Relaxed structures from a DFT study of cyclo[C(CHC)CHCHCHCHCH] adsorbed on Mo(111)

They can include metastable forms and reference structures, such as a clean host or a free molecule. Learned potentials proposed many of the starting structures, and made any amorphous part.

A slab (C8H6Mo84), relaxed in rev-vdW-DF2 with the first 42 atoms held:
98
Lattice="11.7814 0 0 -5.8907 10.203 0 0 0 25" pbc="T T F"
Mo 9.257 0.486 6
Mo 1.683 1.943 6
Mo 5.891 3.401 6
Mo -1.683 4.859 6
Mo 2.525 6.316 6
Mo 6.732 7.774 6
Mo -0.841 9.231 6
Mo 6.732 0.972 6.909
Mo -0.841 2.429 6.909
Mo 3.366 3.887 6.909
Mo 7.574 5.344 6.909
Mo 0 6.802 6.909
Mo 4.208 8.26 6.909
Mo -3.366 9.717 6.909
Mo 0 0 7.818
Mo 4.208 1.458 7.818
Mo 8.415 2.915 7.818
Mo 0.842 4.373 7.818
Mo 5.049 5.83 7.818
Mo -2.525 7.288 7.818
Mo 1.683 8.745 7.818
Mo 9.257 0.486 8.727
Mo 1.683 1.943 8.727
Mo 5.891 3.401 8.727
Mo -1.683 4.859 8.727
Mo 2.525 6.316 8.727
Mo 6.732 7.774 8.727
Mo -0.841 9.231 8.727
Mo 6.732 0.972 9.636
Mo -0.841 2.429 9.636
Mo 3.366 3.887 9.636
Mo 7.574 5.344 9.636
Mo 0 6.802 9.636
Mo 4.208 8.26 9.636
Mo -3.366 9.717 9.636
Mo 0 0 10.545
Mo 4.208 1.458 10.545
Mo 8.415 2.915 10.545
Mo 0.842 4.373 10.545
Mo 5.049 5.83 10.545
Mo -2.525 7.288 10.545
Mo 1.683 8.745 10.545
Mo 9.254 0.487 11.465
Mo 1.68 1.94 11.461
Mo 5.893 3.397 11.461
Mo -1.683 4.86 11.468
Mo 2.525 6.324 11.471
Mo 6.73 7.767 11.469
Mo -0.839 9.237 11.465
Mo 6.728 0.965 12.391
Mo -0.838 2.426 12.393
Mo 3.369 3.891 12.386
Mo 7.575 5.347 12.385
Mo -0.002 6.805 12.396
Mo 4.215 8.255 12.369
Mo -3.371 9.711 12.392
Mo 4.189 1.462 13.295
Mo 8.408 2.908 13.306
Mo 0.84 4.367 13.296
Mo 5.046 5.83 13.29
Mo -2.526 7.293 13.298
Mo 1.706 8.761 13.31
Mo 5.868 10.168 13.287
Mo 9.289 0.473 14.216
Mo 1.666 1.919 14.242
Mo 5.891 3.431 14.238
Mo 2.512 6.322 14.246
Mo 6.741 7.779 14.226
Mo -1.673 4.882 14.268
Mo -0.851 9.22 14.257
Mo -0.794 2.454 15.027
Mo 3.375 3.899 15.014
Mo 7.584 5.363 15.025
Mo -0.002 6.8 15.039
Mo -3.377 9.707 15.03
Mo 6.617 1.019 15.072
Mo 4.212 8.158 15.116
Mo 11.752 0.041 15.839
Mo 4.143 1.487 15.767
Mo 8.411 2.901 15.754
Mo 0.845 4.366 15.75
Mo 5.115 5.781 15.831
Mo -2.516 7.301 15.757
Mo 1.636 8.859 15.81
C 8.368 0.679 16.266
C 9.578 0.688 17.078
C 3.49 8.441 17.243
C 4.146 7.155 17.468
C 4.279 9.649 17.502
H 9.89 1.599 17.625
H 3.464 6.303 17.614
H 2.442 8.476 17.681
C 5.46 7.089 18.044
C 5.606 9.54 18.062
C 6.173 8.267 18.305
H 5.838 6.14 18.438
H 0.198 0.229 18.48
H -4.615 8.212 18.757

A slab (C8H6Mo84), relaxed in rev-vdW-DF2 with the first 42 atoms held:
98
Lattice="11.7814 0 0 -5.8907 10.203 0 0 0 25" pbc="T T F"
Mo 9.257 0.486 6
Mo 1.683 1.943 6
Mo 5.891 3.401 6
Mo -1.683 4.859 6
Mo 2.525 6.316 6
Mo 6.732 7.774 6
Mo -0.841 9.231 6
Mo 6.732 0.972 6.909
Mo -0.841 2.429 6.909
Mo 3.366 3.887 6.909
Mo 7.574 5.344 6.909
Mo 0 6.802 6.909
Mo 4.208 8.26 6.909
Mo -3.366 9.717 6.909
Mo 0 0 7.818
Mo 4.208 1.458 7.818
Mo 8.415 2.915 7.818
Mo 0.842 4.373 7.818
Mo 5.049 5.83 7.818
Mo -2.525 7.288 7.818
Mo 1.683 8.745 7.818
Mo 9.257 0.486 8.727
Mo 1.683 1.943 8.727
Mo 5.891 3.401 8.727
Mo -1.683 4.859 8.727
Mo 2.525 6.316 8.727
Mo 6.732 7.774 8.727
Mo -0.841 9.231 8.727
Mo 6.732 0.972 9.636
Mo -0.841 2.429 9.636
Mo 3.366 3.887 9.636
Mo 7.574 5.344 9.636
Mo 0 6.802 9.636
Mo 4.208 8.26 9.636
Mo -3.366 9.717 9.636
Mo 0 0 10.545
Mo 4.208 1.458 10.545
Mo 8.415 2.915 10.545
Mo 0.842 4.373 10.545
Mo 5.049 5.83 10.545
Mo -2.525 7.288 10.545
Mo 1.683 8.745 10.545
Mo 9.261 0.482 11.463
Mo 1.682 1.936 11.469
Mo 5.889 3.41 11.463
Mo -1.685 4.855 11.47
Mo 2.525 6.317 11.466
Mo 6.736 7.78 11.463
Mo -0.851 9.229 11.463
Mo 6.728 0.97 12.382
Mo -0.839 2.427 12.395
Mo 3.368 3.884 12.394
Mo 7.575 5.354 12.405
Mo 0 6.792 12.4
Mo 4.204 8.255 12.379
Mo -3.371 9.706 12.41
Mo 4.195 1.458 13.287
Mo 8.405 2.92 13.286
Mo 0.841 4.364 13.298
Mo 5.061 5.855 13.306
Mo -2.516 7.276 13.31
Mo 1.649 8.74 13.278
Mo 5.888 10.178 13.316
Mo -1.678 4.865 14.244
Mo -0.868 9.21 14.229
Mo 9.257 0.518 14.251
Mo 1.662 1.939 14.262
Mo 5.861 3.416 14.252
Mo 2.56 6.278 14.253
Mo 6.764 7.751 14.281
Mo 6.713 0.966 14.992
Mo -0.843 2.443 15.031
Mo 3.367 3.872 15.03
Mo 0.031 6.775 15.026
Mo 4.036 8.284 15.028
Mo 7.607 5.282 15.06
Mo -3.313 9.749 15.051
Mo 4.206 1.487 15.743
Mo 8.389 2.863 15.738
Mo 0.857 4.348 15.747
Mo 1.629 8.767 15.749
Mo 5.179 5.895 15.845
Mo 5.869 10.143 15.75
Mo -2.521 7.268 15.999
C 5.734 7.971 16.23
C 6.17 7.239 17.4
C -4.144 7.232 17.689
H 7.858 5.071 17.793
C -3.387 6.027 17.802
C -3.435 8.47 17.799
H -3.996 9.41 17.806
H -1.424 5.116 18.003
C -1.978 6.055 17.964
C -1.291 7.293 18.042
C -2.025 8.498 17.973
H -1.506 9.457 18.032
H -0.209 7.31 18.177
H 5.534 7.284 18.303

A slab (C8H6Mo84), relaxed in rev-vdW-DF2 with the first 42 atoms held:
98
Lattice="11.7814 0 0 -5.8907 10.203 0 0 0 25" pbc="T T F"
Mo 9.257 0.486 6
Mo 1.683 1.943 6
Mo 5.891 3.401 6
Mo -1.683 4.859 6
Mo 2.525 6.316 6
Mo 6.732 7.774 6
Mo -0.841 9.231 6
Mo 6.732 0.972 6.909
Mo -0.841 2.429 6.909
Mo 3.366 3.887 6.909
Mo 7.574 5.344 6.909
Mo 0 6.802 6.909
Mo 4.208 8.26 6.909
Mo -3.366 9.717 6.909
Mo 0 0 7.818
Mo 4.208 1.458 7.818
Mo 8.415 2.915 7.818
Mo 0.842 4.373 7.818
Mo 5.049 5.83 7.818
Mo -2.525 7.288 7.818
Mo 1.683 8.745 7.818
Mo 9.257 0.486 8.727
Mo 1.683 1.943 8.727
Mo 5.891 3.401 8.727
Mo -1.683 4.859 8.727
Mo 2.525 6.316 8.727
Mo 6.732 7.774 8.727
Mo -0.841 9.231 8.727
Mo 6.732 0.972 9.636
Mo -0.841 2.429 9.636
Mo 3.366 3.887 9.636
Mo 7.574 5.344 9.636
Mo 0 6.802 9.636
Mo 4.208 8.26 9.636
Mo -3.366 9.717 9.636
Mo 0 0 10.545
Mo 4.208 1.458 10.545
Mo 8.415 2.915 10.545
Mo 0.842 4.373 10.545
Mo 5.049 5.83 10.545
Mo -2.525 7.288 10.545
Mo 1.683 8.745 10.545
Mo 9.258 0.489 11.468
Mo 1.689 1.944 11.473
Mo 5.893 3.398 11.465
Mo -1.691 4.859 11.458
Mo 2.521 6.312 11.465
Mo 6.735 7.774 11.467
Mo -0.842 9.241 11.465
Mo 6.737 0.968 12.396
Mo -0.833 2.43 12.391
Mo 3.364 3.891 12.367
Mo 7.565 5.351 12.389
Mo 0.002 6.797 12.376
Mo 4.211 8.254 12.393
Mo -3.36 9.718 12.396
Mo 11.778 0.002 13.304
Mo 4.216 1.488 13.313
Mo 8.409 2.909 13.305
Mo 0.842 4.372 13.293
Mo 5.022 5.807 13.288
Mo -2.528 7.286 13.288
Mo 1.687 8.742 13.296
Mo 1.681 1.943 14.247
Mo 5.875 3.432 14.217
Mo -1.683 4.859 14.238
Mo 2.538 6.325 14.215
Mo 9.29 0.499 14.257
Mo 6.717 7.781 14.257
Mo -0.862 9.231 14.251
Mo -0.825 2.452 15.039
Mo 7.594 5.4 15.027
Mo -0.004 6.803 14.997
Mo 4.205 8.265 15.031
Mo -3.368 9.717 15.035
Mo 6.793 0.873 15.077
Mo 3.258 3.885 15.119
Mo 4.317 1.443 15.814
Mo 8.406 2.93 15.764
Mo 0.773 4.451 15.832
Mo 5.096 5.83 15.832
Mo -2.515 7.287 15.752
Mo 1.684 8.705 15.767
Mo -5.885 10.196 15.751
C 6.203 2.553 16.267
C 6.048 3.758 17.07
C 3.646 3.228 17.244
C 2.283 3.712 17.465
C 4.736 4.176 17.494
H 1.529 2.922 17.617
H 6.905 4.185 17.626
H 3.825 2.199 17.69
C 2.046 4.998 18.061
C 4.452 5.476 18.055
C 3.116 5.862 18.32
H 1.055 5.243 18.456
H 5.276 6.07 18.472
H 2.931 6.832 18.786

A slab (C8H6Mo84), relaxed in rev-vdW-DF2 with the first 42 atoms held:
98
Lattice="11.7814 0 0 -5.8907 10.203 0 0 0 25" pbc="T T F"
Mo 9.257 0.486 6
Mo 1.683 1.943 6
Mo 5.891 3.401 6
Mo -1.683 4.859 6
Mo 2.525 6.316 6
Mo 6.732 7.774 6
Mo -0.841 9.231 6
Mo 6.732 0.972 6.909
Mo -0.841 2.429 6.909
Mo 3.366 3.887 6.909
Mo 7.574 5.344 6.909
Mo 0 6.802 6.909
Mo 4.208 8.26 6.909
Mo -3.366 9.717 6.909
Mo 0 0 7.818
Mo 4.208 1.458 7.818
Mo 8.415 2.915 7.818
Mo 0.842 4.373 7.818
Mo 5.049 5.83 7.818
Mo -2.525 7.288 7.818
Mo 1.683 8.745 7.818
Mo 9.257 0.486 8.727
Mo 1.683 1.943 8.727
Mo 5.891 3.401 8.727
Mo -1.683 4.859 8.727
Mo 2.525 6.316 8.727
Mo 6.732 7.774 8.727
Mo -0.841 9.231 8.727
Mo 6.732 0.972 9.636
Mo -0.841 2.429 9.636
Mo 3.366 3.887 9.636
Mo 7.574 5.344 9.636
Mo 0 6.802 9.636
Mo 4.208 8.26 9.636
Mo -3.366 9.717 9.636
Mo 0 0 10.545
Mo 4.208 1.458 10.545
Mo 8.415 2.915 10.545
Mo 0.842 4.373 10.545
Mo 5.049 5.83 10.545
Mo -2.525 7.288 10.545
Mo 1.683 8.745 10.545
Mo 9.254 0.49 11.452
Mo 1.683 1.944 11.463
Mo 5.886 3.396 11.466
Mo -1.669 4.858 11.463
Mo 2.522 6.31 11.467
Mo 6.738 7.779 11.462
Mo -0.843 9.235 11.475
Mo 6.72 0.964 12.387
Mo -0.837 2.419 12.39
Mo 3.369 3.868 12.395
Mo 7.583 5.342 12.386
Mo -0.008 6.8 12.394
Mo 4.2 8.261 12.378
Mo -3.358 9.72 12.376
Mo 4.179 1.432 13.302
Mo 8.408 2.922 13.283
Mo 0.858 4.355 13.323
Mo 5.059 5.838 13.277
Mo -2.534 7.301 13.282
Mo 1.672 8.742 13.292
Mo -5.877 10.197 13.301
Mo 9.229 0.483 14.225
Mo 6.731 7.77 14.205
Mo 1.692 1.9 14.323
Mo 5.878 3.355 14.252
Mo -1.69 4.876 14.262
Mo 2.494 6.339 14.258
Mo -0.852 9.229 14.26
Mo 6.731 0.953 15.017
Mo -0.913 2.408 15.019
Mo 3.457 4.012 15.034
Mo 7.576 5.348 15.011
Mo -0.016 6.796 15.043
Mo 4.197 8.277 15.007
Mo -3.422 9.62 15.149
Mo 8.399 2.924 15.748
Mo 5.077 5.861 15.746
Mo 1.693 8.777 15.749
Mo 11.63 0.037 15.785
Mo 0.854 4.299 15.763
Mo 4.174 1.48 15.866
Mo -2.463 7.23 15.862
C 2.275 2.636 16.257
C -4.136 9.846 17.263
C 2.746 2.009 17.463
H 7.022 7.774 17.498
C -3.881 8.421 17.475
C 2.847 0.559 17.602
H 0.749 0.004 17.659
C 4.079 0.032 18.12
C -2.668 7.952 18.069
H 3.192 2.62 18.261
C -1.624 8.863 18.342
H 4.843 0.739 18.46
H -2.63 6.935 18.48
H -0.693 8.504 18.784

A slab (C8H6Mo84), relaxed in rev-vdW-DF2 with the first 42 atoms held:
98
Lattice="11.7814 0 0 -5.8907 10.203 0 0 0 25" pbc="T T F"
Mo 9.257 0.486 6
Mo 1.683 1.943 6
Mo 5.891 3.401 6
Mo -1.683 4.859 6
Mo 2.525 6.316 6
Mo 6.732 7.774 6
Mo -0.841 9.231 6
Mo 6.732 0.972 6.909
Mo -0.841 2.429 6.909
Mo 3.366 3.887 6.909
Mo 7.574 5.344 6.909
Mo 0 6.802 6.909
Mo 4.208 8.26 6.909
Mo -3.366 9.717 6.909
Mo 0 0 7.818
Mo 4.208 1.458 7.818
Mo 8.415 2.915 7.818
Mo 0.842 4.373 7.818
Mo 5.049 5.83 7.818
Mo -2.525 7.288 7.818
Mo 1.683 8.745 7.818
Mo 9.257 0.486 8.727
Mo 1.683 1.943 8.727
Mo 5.891 3.401 8.727
Mo -1.683 4.859 8.727
Mo 2.525 6.316 8.727
Mo 6.732 7.774 8.727
Mo -0.841 9.231 8.727
Mo 6.732 0.972 9.636
Mo -0.841 2.429 9.636
Mo 3.366 3.887 9.636
Mo 7.574 5.344 9.636
Mo 0 6.802 9.636
Mo 4.208 8.26 9.636
Mo -3.366 9.717 9.636
Mo 0 0 10.545
Mo 4.208 1.458 10.545
Mo 8.415 2.915 10.545
Mo 0.842 4.373 10.545
Mo 5.049 5.83 10.545
Mo -2.525 7.288 10.545
Mo 1.683 8.745 10.545
Mo -0.846 9.223 11.448
Mo 9.256 0.482 11.464
Mo 1.673 1.946 11.456
Mo 5.896 3.405 11.461
Mo -1.681 4.869 11.469
Mo 2.521 6.317 11.471
Mo 6.74 7.774 11.475
Mo 6.718 0.965 12.352
Mo -0.855 2.428 12.391
Mo 3.361 3.89 12.391
Mo 7.576 5.338 12.4
Mo 0.003 6.8 12.391
Mo 4.215 8.252 12.401
Mo -3.36 9.715 12.395
Mo -0.002 0.004 13.297
Mo 4.21 1.464 13.251
Mo 8.402 2.908 13.269
Mo 0.834 4.357 13.297
Mo 5.052 5.832 13.296
Mo -2.508 7.293 13.331
Mo 1.666 8.758 13.274
Mo 9.241 0.465 14.237
Mo 1.7 1.942 14.242
Mo 5.887 3.398 14.205
Mo -0.833 9.267 14.247
Mo -1.734 4.825 14.268
Mo 2.525 6.347 14.279
Mo 6.742 7.761 14.286
Mo -0.896 2.422 15.025
Mo 3.355 3.88 15.021
Mo 4.235 8.263 15.025
Mo -3.395 9.768 15.029
Mo 6.723 1.06 15.09
Mo 7.566 5.327 15.053
Mo 0.026 6.686 15.065
Mo 11.774 0.01 15.75
Mo 5.045 5.815 15.743
Mo 4.166 1.472 15.839
Mo 0.817 4.315 15.76
Mo -2.448 7.358 15.776
Mo 1.622 8.726 15.78
Mo 8.334 2.908 15.874
C -0.527 8.455 16.242
C 5.924 0.539 17.33
C 0.058 9.227 17.314
C 7.258 1.227 17.416
H 8.099 0.557 17.64
C 4.797 1.243 17.931
C 7.343 2.579 17.944
C 4.903 2.647 18.196
C 6.149 3.29 18.212
H 0.21 8.745 18.296
H 3.98 0.66 18.373
H 8.265 2.903 18.452
H 4.034 3.175 18.593
H 6.215 4.32 18.573
